Relaxed structures from a DFT study of these cases:
- bis(cyclopentadienyl)dihydridomolybdenum adsorbed on a full inhibitor layer of bis(dimethylamino)dimethylsilane (bound by SiMe2(NMe2)2 + H* → SiC4H12N* + C2H7N; 1.8 per nm²) on amorphous Al2O3 with 7.2 OH per nm²
- the reaction O-H* + MoCp2H2 → O-MoH2(C5H5)* + CpH (MoCp2H2 = bis(cyclopentadienyl)dihydridomolybdenum) at a full inhibitor layer of bis(dimethylamino)dimethylsilane (bound by SiMe2(NMe2)2 + H* → SiC4H12N* + C2H7N; 1.8 per nm²) on amorphous Al2O3 with 7.2 OH per nm²
- the reaction O-[C4H12NSi]* + MoCp2H2 → O-MoH(C5H5)2* + [C4H12NSi]H (MoCp2H2 = bis(cyclopentadienyl)dihydridomolybdenum) at a full inhibitor layer of bis(dimethylamino)dimethylsilane (bound by SiMe2(NMe2)2 + H* → SiC4H12N* + C2H7N; 1.8 per nm²) on amorphous Al2O3 with 7.2 OH per nm²
- bis(cyclopentadienyl)dihydridomolybdenum adsorbed on a full inhibitor layer of bis(dimethylamino)dimethylsilane (bound by SiMe2(NMe2)2 + H* → SiC4H12N* + C2H7N; 1.8 per nm²), less one molecule per cell, on amorphous Al2O3 with 7.2 OH per nm²
- the reaction O-H* + MoCp2H2 → O-MoH2(C5H5)* + CpH (MoCp2H2 = bis(cyclopentadienyl)dihydridomolybdenum) at a full inhibitor layer of bis(dimethylamino)dimethylsilane (bound by SiMe2(NMe2)2 + H* → SiC4H12N* + C2H7N; 1.8 per nm²), less one molecule per cell, on amorphous Al2O3 with 7.2 OH per nm²
- the reaction O-[C4H12NSi]* + MoCp2H2 → O-MoH(C5H5)2* + [C4H12NSi]H (MoCp2H2 = bis(cyclopentadienyl)dihydridomolybdenum) at a full inhibitor layer of bis(dimethylamino)dimethylsilane (bound by SiMe2(NMe2)2 + H* → SiC4H12N* + C2H7N; 1.8 per nm²), less one molecule per cell, on amorphous Al2O3 with 7.2 OH per nm²

They can include metastable forms and reference structures, such as a clean host or a free molecule. Learned potentials proposed many of the starting structures, and made any amorphous part.

A slab (Al36C4H25NO61Si), relaxed in r2SCAN+rVV10 with the first 52 atoms held:
128
Lattice="10.3634 0 0 -0.0736 10.699 0 0 0 27.5" pbc="T T F"
H 0.559 4.656 6
H 9.607 0.713 6.199
H 5.632 10.403 6.731
O 0.467 5.129 6.829
O 9.748 10.666 6.761
H 9.216 6.821 7.071
O 5.081 10.394 7.52
H 5.85 3.325 7.611
H 1.074 0.032 7.696
O 8.667 6.339 7.703
O 9.895 2.857 7.856
O 7.309 9.059 7.923
O 7.394 1.112 8.008
O 5.21 2.731 8.013
O 2.407 3.369 8.13
Al 9.449 4.684 8.081
Al 1.776 5.05 8.104
O 2.843 6.349 8.106
Al 8.641 10.293 8.097
O 1.708 0.529 8.281
Al 1.059 2.227 8.485
Al 5.694 1.061 8.626
O 7.882 4.029 8.639
O 9.609 8.793 8.656
Al 8.473 2.212 8.85
Al 5.698 9.097 8.78
Al 8.071 7.672 8.858
O 3.776 9.044 9.201
Al 3.864 3.176 9.336
O 0.419 4.942 9.326
O 9.387 0.712 9.424
Al 3.141 7.388 9.432
O 4.031 1.361 9.509
O 6.329 7.542 9.528
Al 2.936 10.63 9.5
O 5.972 10.427 9.972
Al 6.879 4.149 10.114
O 0.801 2.328 10.245
O 5.134 4.168 10.174
Al 10.305 8.272 10.16
O 1.593 7.613 10.329
O 9.011 7.104 10.36
O 7.605 2.534 10.503
O 2.728 4.054 10.619
Al 0.226 0.58 10.739
O 4.096 6.629 10.674
Al 0.954 4.024 10.781
O 1.936 10.629 10.955
O 7.274 5.504 11.122
Al 5.875 6.843 11.183
O 9.971 9.604 11.252
Al 4.009 4.947 11.604
Al 5.898 10.126 11.643
Al 8.891 5.933 11.697
O 10.052 4.545 11.952
Al 8.022 1.814 12.084
Al 1.985 7.268 12.086
O 9.751 1.329 12.216
O 6.366 8.442 12.186
O 4.392 10.532 12.491
O 6.924 0.535 12.567
O 2.471 5.648 12.57
O 5.237 5.964 12.619
O 0.259 7.425 12.665
Al 2.554 10.384 12.699
O 4.515 3.561 12.767
Al 10.084 9.127 12.897
O 2.729 8.53 13.067
O 7.634 3.113 13.187
O 2.303 1.423 13.328
O 8.607 5.928 13.507
O 0.875 10.218 13.539
Al 0.403 1.199 13.716
Al 3.483 2.592 13.824
Al 6.009 3.318 13.781
Al 9.669 4.359 13.806
Al 7.05 8.498 13.862
O 8.8 8.627 13.961
Al 5.283 0.202 14.064
O 0.294 2.911 14.346
Al 2.264 5.365 14.319
Al 5.121 6.135 14.322
O 5.053 1.897 14.501
O 0.539 5.505 14.533
Al 9.952 7.035 14.45
H 1.232 3.253 14.663
O 2.622 3.743 14.799
O 6.484 7.139 14.805
O 6.579 9.975 14.777
O 9.418 0.906 14.95
O 6.04 4.705 14.916
O 3.494 6.579 14.868
O 3.812 9.992 14.913
Al 2.831 8.345 14.956
Al 7.634 5.628 15.087
O 0.969 8.029 15.173
O 8.65 4.144 15.342
Al 8.014 10.655 15.618
Al 9.144 2.511 15.847
O 8.848 6.743 15.938
H 3.773 10.37 15.867
H 0.922 8.097 16.137
O 7.564 1.575 16.279
H 8.552 7.59 16.33
H 2.477 1.77 16.658
O 2.843 8.412 16.746
H 1.64 0.215 16.796
H 6.83 1.824 16.841
O 8.4 9.436 16.795
C 2.367 0.873 17.278
O 10.079 2.492 17.291
N 3.658 0.189 17.424
H 4.765 1.97 17.362
H 5.904 8.799 17.539
H 0.062 3.317 17.629
H 8.937 9.677 17.551
C 4.653 1.083 18
Si 3.488 9.202 17.983
H 5.613 0.57 18.086
H 1.946 1.192 18.238
C 5.214 8.628 18.37
H 5.183 7.549 18.548
H 4.37 1.437 19.002
H 5.637 9.093 19.263
H 1.369 9.403 19.254
C 2.388 9.083 19.483
H 2.337 8.052 19.843
H 2.753 9.702 20.306

A slab (Al36C14H37MoNO61Si), relaxed in r2SCAN+rVV10 with the first 52 atoms held:
151
Lattice="10.3634 0 0 -0.0736 10.699 0 0 0 30" pbc="T T F"
H 0.559 4.656 6
H 9.607 0.713 6.199
H 5.632 10.403 6.731
O 0.467 5.129 6.829
O 9.748 10.666 6.761
H 9.216 6.821 7.071
O 5.081 10.394 7.52
H 5.85 3.325 7.611
H 1.074 0.032 7.696
O 8.667 6.339 7.703
O 9.895 2.857 7.856
O 7.309 9.059 7.923
O 7.394 1.112 8.008
O 5.21 2.731 8.013
O 2.407 3.369 8.13
Al 9.449 4.684 8.081
Al 1.776 5.05 8.104
O 2.843 6.349 8.106
Al 8.641 10.293 8.097
O 1.708 0.529 8.281
Al 1.059 2.227 8.485
Al 5.694 1.061 8.626
O 7.882 4.029 8.639
O 9.609 8.793 8.656
Al 8.473 2.212 8.85
Al 5.698 9.097 8.78
Al 8.071 7.672 8.858
O 3.776 9.044 9.201
Al 3.864 3.176 9.336
O 0.419 4.942 9.326
O 9.387 0.712 9.424
Al 3.141 7.388 9.432
O 4.031 1.361 9.509
O 6.329 7.542 9.528
Al 2.936 10.63 9.5
O 5.972 10.427 9.972
Al 6.879 4.149 10.114
O 0.801 2.328 10.245
O 5.134 4.168 10.174
Al 10.305 8.272 10.16
O 1.593 7.613 10.329
O 9.011 7.104 10.36
O 7.605 2.534 10.503
O 2.728 4.054 10.619
Al 0.226 0.58 10.739
O 4.096 6.629 10.674
Al 0.954 4.024 10.781
O 1.936 10.629 10.955
O 7.274 5.504 11.122
Al 5.875 6.843 11.183
O 9.971 9.604 11.252
Al 4.009 4.947 11.604
Al 8.888 5.932 11.687
Al 5.921 10.144 11.677
O 10.049 4.545 11.95
Al 8.077 1.787 12.052
Al 1.983 7.29 12.11
O 9.816 1.366 12.209
O 6.324 8.417 12.181
O 7.171 0.389 12.465
O 2.456 5.652 12.562
O 5.245 5.92 12.594
O 4.419 10.513 12.634
O 4.529 3.512 12.745
O 0.24 7.447 12.683
Al 2.526 10.338 12.708
Al 10.035 9.145 12.897
O 2.732 8.526 13.127
O 7.635 3.051 13.184
O 2.323 1.377 13.375
O 8.603 5.934 13.493
O 0.85 10.206 13.534
Al 0.415 1.193 13.717
Al 3.49 2.576 13.807
Al 6.015 3.275 13.755
Al 9.674 4.361 13.793
Al 7.01 8.519 13.838
O 8.758 8.676 13.987
Al 5.069 0.108 14.301
O 0.3 2.911 14.345
Al 2.256 5.368 14.313
Al 5.126 6.114 14.28
Al 9.945 7.042 14.445
O 5.042 1.866 14.547
O 0.53 5.507 14.534
H 1.239 3.257 14.642
O 2.629 3.744 14.754
O 3.516 6.544 14.826
O 6.467 7.135 14.777
O 6.499 9.984 14.774
O 9.431 0.9 14.942
O 6.043 4.68 14.877
Al 7.624 5.623 15.056
Al 2.798 8.239 15.149
O 0.931 8.033 15.213
O 3.673 9.937 15.202
O 8.642 4.142 15.315
Al 8.01 10.634 15.548
Al 9.143 2.509 15.829
O 8.814 6.751 15.913
H 3.458 10.317 16.139
H 2.564 2.029 16.245
H 0.927 7.972 16.184
O 7.579 1.556 16.292
H 8.517 7.608 16.287
H 6.704 1.919 16.436
H 1.122 0.132 16.616
H 4.507 4.746 16.74
O 8.438 9.421 16.735
O 2.81 8.074 16.917
H 2.267 5.642 16.985
H 5.331 7.278 17.039
H 4.098 2.199 17.105
C 3.064 1.853 17.196
O 10.082 2.599 17.276
H 0.324 3.339 17.338
H 10.217 5.596 17.362
N 3.003 0.433 17.529
C 1.594 0.006 17.596
H 5.659 9.565 17.589
H 8.157 9.581 17.638
C 4.511 5.314 17.655
C 4.98 6.633 17.829
H -0.017 8.206 17.802
H 2.543 2.479 17.932
H 1.507 9.651 17.851
H 6.214 0.512 18.05
C 0.331 6.057 18.211
H 1.013 0.608 18.303
Mo 2.646 6.578 18.319
C 5.638 10.304 18.392
C 0.388 7.443 18.453
C 4.003 4.858 18.907
Si 3.891 10.669 18.931
H 3.617 3.875 19.112
C 4.777 7.031 19.168
H 6.226 9.922 19.232
C 0.98 5.393 19.294
H 1.021 4.325 19.441
H 3.257 9.483 19.535
H 5.06 7.969 19.61
C 1.078 7.692 19.66
C 4.174 5.917 19.844
H 4.646 2.164 19.919
H 1.23 8.652 20.124
C 4.01 1.329 20.219
C 1.433 6.407 20.197
H 3.012 1.719 20.437
H 3.974 5.863 20.9
H 4.416 0.932 21.153
H 1.869 6.24 21.166

A slab (Al36C10H24MoO61), relaxed in r2SCAN+rVV10 with the first 52 atoms held:
132
Lattice="10.3634 0 0 -0.0736 10.699 0 0 0 30" pbc="T T F"
H 0.559 4.656 6
H 9.607 0.713 6.199
H 5.632 10.403 6.731
O 0.467 5.129 6.829
O 9.748 10.666 6.761
H 9.216 6.821 7.071
O 5.081 10.394 7.52
H 5.85 3.325 7.611
H 1.074 0.032 7.696
O 8.667 6.339 7.703
O 9.895 2.857 7.856
O 7.309 9.059 7.923
O 7.394 1.112 8.008
O 5.21 2.731 8.013
O 2.407 3.369 8.13
Al 9.449 4.684 8.081
Al 1.776 5.05 8.104
O 2.843 6.349 8.106
Al 8.641 10.293 8.097
O 1.708 0.529 8.281
Al 1.059 2.227 8.485
Al 5.694 1.061 8.626
O 7.882 4.029 8.639
O 9.609 8.793 8.656
Al 8.473 2.212 8.85
Al 5.698 9.097 8.78
Al 8.071 7.672 8.858
O 3.776 9.044 9.201
Al 3.864 3.176 9.336
O 0.419 4.942 9.326
O 9.387 0.712 9.424
Al 3.141 7.388 9.432
O 4.031 1.361 9.509
O 6.329 7.542 9.528
Al 2.936 10.63 9.5
O 5.972 10.427 9.972
Al 6.879 4.149 10.114
O 0.801 2.328 10.245
O 5.134 4.168 10.174
Al 10.305 8.272 10.16
O 1.593 7.613 10.329
O 9.011 7.104 10.36
O 7.605 2.534 10.503
O 2.728 4.054 10.619
Al 0.226 0.58 10.739
O 4.096 6.629 10.674
Al 0.954 4.024 10.781
O 1.936 10.629 10.955
O 7.274 5.504 11.122
Al 5.875 6.843 11.183
O 9.971 9.604 11.252
Al 4.009 4.947 11.604
Al 5.883 10.128 11.644
Al 8.896 5.938 11.699
O 10.046 4.538 11.948
Al 8.018 1.816 12.087
Al 1.983 7.262 12.079
O 9.745 1.326 12.22
O 6.362 8.452 12.196
O 4.386 10.546 12.503
O 6.894 0.555 12.576
O 2.467 5.642 12.561
O 5.234 5.967 12.619
O 0.251 7.398 12.64
Al 2.554 10.385 12.691
O 4.512 3.563 12.772
Al 10.097 9.108 12.894
O 2.718 8.529 13.058
O 7.644 3.123 13.188
O 2.305 1.416 13.343
O 8.597 5.915 13.508
O 0.875 10.214 13.532
Al 0.4 1.191 13.721
Al 3.492 2.583 13.837
Al 6.012 3.332 13.783
Al 9.642 4.341 13.796
Al 7.059 8.51 13.875
O 8.81 8.595 13.944
Al 5.342 0.223 14.062
O 0.284 2.904 14.348
Al 2.25 5.348 14.3
Al 5.117 6.148 14.322
Al 9.944 7.021 14.442
O 5.074 1.911 14.507
O 0.527 5.487 14.528
H 1.228 3.247 14.658
O 2.61 3.733 14.8
O 6.483 7.145 14.805
O 6.639 9.999 14.794
O 6.034 4.716 14.918
O 3.476 6.559 14.869
O 3.935 9.946 14.898
O 9.429 0.901 14.968
Al 2.804 8.332 14.95
Al 7.628 5.627 15.09
O 0.959 8.009 15.146
O 8.641 4.136 15.351
Al 8.052 10.643 15.68
Al 9.175 2.516 15.859
O 8.844 6.734 15.943
H 3.906 9.87 15.884
H 0.829 8.275 16.085
H 8.547 7.59 16.321
O 7.623 1.564 16.369
O 2.991 8.639 16.673
O 8.453 9.398 16.818
H 6.963 1.808 17.017
H 3.133 6.007 17.105
O 10.134 2.523 17.29
H 0.475 6.215 17.345
H 9.274 9.458 17.317
H 3.231 0.547 17.377
H 0.312 3.281 17.507
H 0.665 8.726 17.547
H 0.65 0.551 17.903
C 2.603 6.253 18.011
C 1.204 6.419 18.116
C 2.792 0.165 18.285
C 1.409 0.105 18.528
Mo 2.075 8.556 18.472
C 3.211 6.639 19.215
C 3.418 10.24 19.34
H 4.269 6.63 19.426
C 0.906 6.893 19.439
H 4.487 10.148 19.439
C 1.131 10.15 19.784
H 10.284 7.022 19.857
C 2.155 7.022 20.117
C 2.423 9.816 20.293
H 0.184 10.028 20.285
H 2.282 7.273 21.155
H 2.632 9.4 21.262
